Relaxed point defects in OsMo3VTi2 (Pnma)

Each is one defect in a periodic cell, named by the atoms that it adds and removes. Nearby atoms may have rearranged, and its site needn't be the most stable one. Unless it was free, the lattice is the bulk crystal's, which may come from another functional.

One Ti vacancy (Mo48Os16Ti31V16), relaxed in r2SCAN:
111
Lattice="6.1942 -6.2008 0 12.3884 0 0 24.7767 0 21.8418" pbc="T T T"
V 5.409 -3.873 0.802
Mo 8.487 -3.873 0.791
V 11.603 -3.873 0.804
Mo 14.682 -3.874 0.792
Mo 2.292 -0.773 0.791
V 5.409 -0.773 0.805
Mo 8.486 -0.773 0.792
V 11.602 -0.773 0.804
Mo 10.051 -5.426 2.283
Mo 13.123 -5.426 2.262
Mo 16.246 -5.425 2.281
Mo 19.317 -5.426 2.261
Mo 6.928 -2.325 2.261
Mo 10.051 -2.325 2.282
Mo 13.122 -2.325 2.263
Mo 16.246 -2.325 2.283
Ti 8.49 -3.877 3.935
Ti 11.589 -3.877 3.931
Ti 14.684 -3.877 3.936
Ti 17.783 -3.877 3.931
Ti 5.394 -0.777 3.932
Ti 8.49 -0.777 3.937
Ti 11.589 -0.776 3.932
Ti 14.683 -0.776 3.935
Os 13.137 -5.428 5.462
Os 16.235 -5.428 5.464
Os 19.331 -5.428 5.464
Os 22.427 -5.428 5.465
Os 10.04 -2.328 5.464
Os 13.137 -2.327 5.465
Os 16.233 -2.327 5.465
Os 19.331 -2.327 5.462
Ti 14.69 -3.879 6.995
Ti 17.784 -3.878 6.987
Ti 20.884 -3.879 6.995
Ti 23.979 -3.88 6.986
Ti 11.59 -0.778 6.993
Ti 14.687 -0.778 6.996
Ti 17.782 -0.779 6.992
Ti 20.883 -0.779 6.995
Mo 25.548 -5.428 8.64
Mo 19.354 -2.332 8.642
Mo 16.235 -5.43 8.663
Mo 19.357 -5.432 8.651
Mo 22.425 -5.43 8.665
Mo 13.161 -2.328 8.652
Mo 16.231 -2.33 8.664
Mo 22.429 -2.332 8.664
Mo 17.809 -3.885 10.136
V 20.925 -3.9 10.123
Mo 24.004 -3.877 10.133
V 27.118 -3.861 10.115
V 14.721 -0.78 10.128
Mo 17.781 -0.78 10.132
V 20.918 -0.783 10.105
Mo 24.007 -0.782 10.14
Mo 19.43 -5.46 11.727
V 22.471 -5.447 11.739
Mo 25.586 -5.424 11.717
V 28.679 -5.423 11.736
V 16.27 -2.321 11.745
Mo 19.388 -2.337 11.717
V 22.483 -2.343 11.737
Mo 25.628 -2.309 11.738
Mo 20.924 -3.91 13.199
Mo 24.003 -3.87 13.2
Mo 27.131 -3.867 13.179
Mo 30.204 -3.877 13.213
Mo 17.806 -0.775 13.198
Mo 20.944 -0.783 13.175
Mo 24.056 -0.761 13.218
Ti 22.437 -5.447 14.827
Ti 25.548 -5.409 14.843
Ti 28.65 -5.414 14.843
Mo 31.764 -5.431 14.767
Ti 19.358 -2.312 14.842
Ti 22.473 -2.33 14.844
Ti 25.585 -2.297 14.832
Ti 28.628 -2.292 14.831
Os 30.214 -3.875 16.349
Os 24.008 -3.866 16.367
Os 27.111 -3.852 16.363
Os 33.296 -3.875 16.359
Os 20.915 -0.768 16.367
Os 24.017 -0.761 16.362
Os 30.187 -0.771 16.364
Os 27.087 -0.749 16.37
Ti 28.655 -5.416 17.898
Ti 31.747 -5.412 17.913
Ti 34.855 -5.412 17.898
Ti 37.946 -5.418 17.899
Ti 25.551 -2.322 17.903
Ti 28.654 -2.315 17.908
Ti 31.751 -2.315 17.899
Ti 34.849 -2.316 17.903
Mo 27.095 -3.867 19.549
Mo 33.29 -3.869 19.543
Mo 30.216 -3.866 19.562
Mo 36.413 -3.869 19.572
Mo 24.024 -0.768 19.563
Mo 27.095 -0.768 19.551
Mo 30.218 -0.768 19.568
Mo 33.289 -0.767 19.551
V 31.74 -5.42 21.024
Mo 34.857 -5.42 21.04
V 37.936 -5.423 21.026
Mo 41.05 -5.422 21.038
Mo 28.663 -2.322 21.042
V 31.741 -2.321 21.023
Mo 34.854 -2.319 21.04
V 37.933 -2.322 21.025

One V vacancy (Mo48Os16Ti32V15), relaxed in r2SCAN:
111
Lattice="6.1942 -6.2008 0 12.3884 0 0 24.7767 0 21.8418" pbc="T T T"
V 5.415 -3.876 0.808
Mo 8.493 -3.876 0.797
V 11.608 -3.876 0.811
Mo 14.687 -3.875 0.796
Mo 2.299 -0.775 0.797
V 5.414 -0.775 0.811
Mo 8.493 -0.775 0.796
V 11.609 -0.775 0.808
Mo 10.051 -5.426 2.289
Mo 13.122 -5.426 2.266
Mo 16.245 -5.426 2.285
Mo 19.316 -5.426 2.265
Mo 6.928 -2.325 2.266
Mo 10.05 -2.325 2.287
Mo 13.122 -2.325 2.266
Mo 16.244 -2.325 2.287
Ti 8.483 -3.875 3.941
Ti 11.584 -3.875 3.936
Ti 14.678 -3.876 3.939
Ti 17.777 -3.876 3.934
Ti 5.389 -0.776 3.936
Ti 8.484 -0.775 3.939
Ti 11.583 -0.775 3.934
Ti 14.677 -0.776 3.941
Os 13.127 -5.426 5.466
Os 16.226 -5.426 5.463
Os 19.324 -5.426 5.465
Os 22.421 -5.426 5.469
Os 10.032 -2.327 5.467
Os 13.128 -2.326 5.463
Os 16.226 -2.324 5.467
Os 19.323 -2.325 5.463
Ti 14.678 -3.877 6.994
Ti 17.771 -3.876 6.99
Ti 20.871 -3.874 7.002
Ti 23.969 -3.875 7.001
Ti 11.577 -0.775 6.99
Ti 14.677 -0.777 7.002
Ti 17.775 -0.776 7.001
Ti 20.872 -0.774 6.994
Mo 19.345 -5.426 8.646
Mo 13.139 -2.331 8.632
Mo 19.334 -2.32 8.632
Mo 16.213 -5.426 8.658
Mo 22.413 -5.426 8.665
Mo 25.523 -5.426 8.656
Mo 16.213 -2.318 8.672
Mo 22.408 -2.333 8.672
Mo 17.784 -3.873 10.126
V 20.891 -3.867 10.105
Mo 23.963 -3.883 10.143
V 27.083 -3.872 10.11
V 14.697 -0.784 10.105
Mo 17.768 -0.768 10.143
V 20.888 -0.778 10.11
Mo 23.979 -0.778 10.126
Mo 19.376 -5.426 11.706
Mo 25.577 -5.426 11.708
V 28.652 -5.426 11.74
V 16.271 -2.358 11.72
Mo 19.382 -2.324 11.719
V 22.466 -2.293 11.72
Mo 25.576 -2.326 11.719
Mo 21.003 -3.915 13.132
Mo 27.197 -0.736 13.132
Mo 23.974 -3.914 13.175
Mo 27.125 -3.861 13.191
Mo 30.234 -3.862 13.207
Mo 20.931 -0.789 13.191
Mo 24.039 -0.788 13.207
Mo 17.78 -0.737 13.175
Ti 25.577 -5.426 14.844
Ti 28.682 -5.426 14.838
Ti 31.8 -5.426 14.839
Ti 22.486 -2.337 14.839
Ti 28.68 -2.313 14.839
Ti 22.491 -5.426 14.913
Ti 19.393 -2.327 14.857
Ti 25.587 -2.324 14.857
Os 24.04 -3.872 16.378
Os 27.133 -3.874 16.371
Os 30.233 -3.875 16.369
Os 33.327 -3.873 16.375
Os 20.939 -0.776 16.371
Os 24.039 -0.775 16.369
Os 27.132 -0.778 16.375
Os 30.235 -0.778 16.378
Ti 28.683 -5.426 17.899
Ti 31.775 -5.426 17.907
Ti 34.877 -5.426 17.918
Ti 37.974 -5.426 17.909
Ti 25.583 -2.325 17.913
Ti 28.683 -2.328 17.905
Ti 31.777 -2.326 17.913
Ti 34.877 -2.323 17.905
Mo 27.117 -3.876 19.553
Mo 30.239 -3.876 19.573
Mo 33.31 -3.875 19.553
Mo 36.433 -3.875 19.574
Mo 24.045 -0.774 19.573
Mo 27.116 -0.776 19.553
Mo 30.239 -0.776 19.574
Mo 33.311 -0.775 19.553
V 31.754 -5.426 21.03
Mo 34.869 -5.426 21.049
V 37.947 -5.426 21.032
Mo 41.063 -5.426 21.045
Mo 28.674 -2.325 21.046
V 31.752 -2.325 21.031
Mo 34.868 -2.325 21.046
V 37.946 -2.325 21.031

One Mo vacancy (Mo47Os16Ti32V16), relaxed in r2SCAN:
111
Lattice="6.1942 -6.2008 0 12.3884 0 0 24.7767 0 21.8418" pbc="T T T"
V 5.41 -3.873 0.812
Mo 8.491 -3.874 0.798
V 11.607 -3.877 0.815
Mo 14.683 -3.876 0.8
Mo 2.297 -0.776 0.798
V 5.413 -0.774 0.815
Mo 8.489 -0.774 0.8
V 11.604 -0.777 0.812
Mo 10.047 -5.426 2.293
Mo 13.119 -5.426 2.27
Mo 16.241 -5.426 2.291
Mo 19.311 -5.426 2.258
Mo 6.925 -2.325 2.271
Mo 10.047 -2.327 2.29
Mo 13.119 -2.326 2.271
Mo 16.241 -2.324 2.29
Ti 8.484 -3.872 3.941
Ti 11.581 -3.877 3.943
Ti 14.673 -3.877 3.945
Ti 17.769 -3.87 3.936
Ti 5.387 -0.773 3.943
Ti 8.478 -0.774 3.945
Ti 11.574 -0.78 3.936
Ti 14.678 -0.779 3.941
Os 19.318 -5.426 5.448
Os 13.125 -5.426 5.475
Os 16.232 -5.426 5.479
Os 22.404 -5.426 5.482
Os 10.028 -2.327 5.478
Os 13.125 -2.315 5.479
Os 16.222 -2.324 5.478
Os 19.319 -2.336 5.479
Ti 14.683 -3.867 7
Ti 17.792 -3.897 7.002
Ti 20.845 -3.9 7.011
Ti 23.957 -3.868 7
Ti 11.598 -0.753 7.002
Ti 14.65 -0.75 7.011
Ti 17.763 -0.782 7
Ti 20.877 -0.784 7
Mo 13.144 -2.32 8.643
Mo 19.338 -2.331 8.643
Mo 16.225 -5.426 8.661
Mo 22.409 -5.426 8.667
Mo 25.53 -5.426 8.65
Mo 16.215 -2.326 8.655
Mo 22.41 -2.325 8.655
Mo 17.811 -3.897 10.092
V 20.906 -3.879 10.105
Mo 23.974 -3.868 10.129
V 27.105 -3.867 10.109
V 14.712 -0.772 10.105
Mo 17.78 -0.783 10.129
V 20.911 -0.783 10.109
Mo 24.005 -0.754 10.092
Mo 19.384 -5.426 11.666
V 22.449 -5.426 11.728
Mo 25.583 -5.426 11.724
V 28.675 -5.426 11.72
V 16.282 -2.33 11.728
Mo 19.394 -2.336 11.707
V 22.476 -2.321 11.728
Mo 25.589 -2.315 11.707
Mo 20.952 -3.875 13.165
Mo 24.023 -3.873 13.205
Mo 27.148 -3.875 13.182
Mo 30.217 -3.876 13.18
Mo 17.828 -0.777 13.205
Mo 20.954 -0.776 13.182
Mo 24.023 -0.775 13.18
Mo 27.147 -0.775 13.165
Ti 22.484 -5.426 14.845
Ti 28.681 -5.426 14.842
Ti 31.775 -5.426 14.833
Ti 19.392 -2.328 14.846
Ti 22.487 -2.325 14.849
Ti 25.586 -2.323 14.846
Ti 28.681 -2.326 14.849
Ti 25.586 -5.426 14.853
Os 24.036 -3.875 16.377
Os 27.133 -3.875 16.375
Os 30.23 -3.877 16.372
Os 33.325 -3.877 16.371
Os 20.939 -0.775 16.375
Os 24.036 -0.774 16.372
Os 27.131 -0.774 16.371
Os 30.23 -0.775 16.377
Ti 28.681 -5.426 17.903
Ti 31.775 -5.426 17.903
Ti 34.874 -5.426 17.904
Ti 37.969 -5.426 17.909
Ti 25.581 -2.324 17.907
Ti 28.68 -2.325 17.903
Ti 31.776 -2.326 17.907
Ti 34.875 -2.326 17.903
Mo 27.114 -3.875 19.556
Mo 30.237 -3.876 19.575
Mo 33.308 -3.876 19.554
Mo 36.43 -3.875 19.578
Mo 24.043 -0.775 19.575
Mo 27.114 -0.775 19.554
Mo 30.236 -0.775 19.578
Mo 33.308 -0.775 19.556
V 31.749 -5.426 21.032
Mo 34.865 -5.426 21.048
V 37.943 -5.426 21.035
Mo 41.059 -5.426 21.046
Mo 28.672 -2.325 21.049
V 31.75 -2.324 21.033
Mo 34.866 -2.325 21.049
V 37.944 -2.326 21.033

One Os vacancy (Mo48Os15Ti32V16), relaxed in r2SCAN:
111
Lattice="6.1942 -6.2008 0 12.3884 0 0 24.7767 0 21.8418" pbc="T T T"
V 5.412 -3.867 0.815
Mo 8.503 -3.87 0.8
V 11.613 -3.876 0.815
Mo 14.69 -3.876 0.803
Mo 2.309 -0.781 0.8
V 5.418 -0.775 0.815
Mo 8.496 -0.774 0.803
V 11.606 -0.784 0.815
Mo 19.313 -5.426 2.217
Mo 10.038 -5.426 2.298
Mo 13.125 -5.426 2.267
Mo 16.263 -5.426 2.3
Mo 6.93 -2.339 2.278
Mo 10.053 -2.327 2.302
Mo 13.124 -2.311 2.278
Mo 16.247 -2.324 2.302
Ti 11.581 -3.871 3.925
Ti 14.686 -3.871 3.931
Ti 5.387 -0.779 3.925
Ti 8.492 -0.78 3.931
Ti 8.46 -3.901 3.973
Ti 17.803 -3.899 3.968
Ti 11.609 -0.751 3.968
Ti 14.654 -0.75 3.973
Os 13.133 -5.426 5.459
Os 16.22 -5.426 5.463
Os 22.434 -5.426 5.46
Os 10.036 -2.325 5.461
Os 13.133 -2.335 5.46
Os 16.23 -2.325 5.461
Os 19.327 -2.315 5.46
Ti 17.803 -3.9 6.948
Ti 11.609 -0.75 6.948
Ti 14.688 -3.871 6.996
Ti 20.855 -3.899 6.953
Ti 23.969 -3.871 6.99
Ti 14.661 -0.752 6.953
Ti 17.775 -0.78 6.99
Ti 20.882 -0.78 6.996
Mo 16.235 -5.426 8.642
Mo 22.401 -5.426 8.641
Mo 25.538 -5.426 8.633
Mo 13.15 -2.31 8.622
Mo 16.221 -2.326 8.64
Mo 19.344 -2.34 8.622
Mo 22.415 -2.324 8.64
Mo 19.349 -5.426 8.68
Mo 17.775 -3.87 10.122
V 20.905 -3.868 10.106
Mo 23.978 -3.877 10.118
V 27.093 -3.876 10.106
V 14.71 -0.783 10.106
Mo 17.784 -0.774 10.118
V 20.899 -0.774 10.106
Mo 23.97 -0.781 10.122
Mo 19.378 -5.426 11.718
V 22.458 -5.426 11.723
Mo 25.575 -5.426 11.715
V 28.65 -5.426 11.726
V 16.264 -2.324 11.72
Mo 19.38 -2.324 11.711
V 22.458 -2.326 11.72
Mo 25.574 -2.327 11.711
Mo 20.944 -3.875 13.182
Mo 24.014 -3.876 13.201
Mo 27.137 -3.876 13.182
Mo 30.207 -3.874 13.203
Mo 17.82 -0.775 13.201
Mo 20.943 -0.775 13.182
Mo 24.013 -0.776 13.203
Mo 27.138 -0.776 13.182
Ti 22.48 -5.426 14.85
Ti 22.48 -2.326 14.847
Ti 28.675 -2.325 14.847
Ti 25.579 -5.426 14.857
Ti 28.673 -5.426 14.851
Ti 31.774 -5.426 14.853
Ti 19.385 -2.324 14.854
Ti 25.579 -2.326 14.854
Os 24.031 -3.875 16.382
Os 27.129 -3.875 16.381
Os 30.225 -3.875 16.382
Os 33.323 -3.875 16.38
Os 20.935 -0.776 16.381
Os 24.031 -0.775 16.382
Os 27.129 -0.775 16.38
Os 30.225 -0.776 16.382
Ti 28.677 -5.426 17.908
Ti 31.773 -5.426 17.911
Ti 34.873 -5.426 17.908
Ti 37.967 -5.426 17.91
Ti 25.578 -2.326 17.912
Ti 28.677 -2.326 17.911
Ti 31.773 -2.325 17.912
Ti 34.871 -2.325 17.911
Mo 27.113 -3.876 19.562
Mo 30.237 -3.875 19.58
Mo 33.308 -3.875 19.56
Mo 36.431 -3.875 19.581
Mo 24.043 -0.775 19.58
Mo 27.114 -0.775 19.56
Mo 30.237 -0.775 19.581
Mo 33.307 -0.775 19.562
V 31.757 -5.426 21.029
V 37.946 -5.426 21.033
V 31.753 -2.324 21.037
V 37.947 -2.326 21.037
Mo 34.871 -5.426 21.051
Mo 41.063 -5.426 21.052
Mo 28.675 -2.326 21.055
Mo 34.869 -2.325 21.055
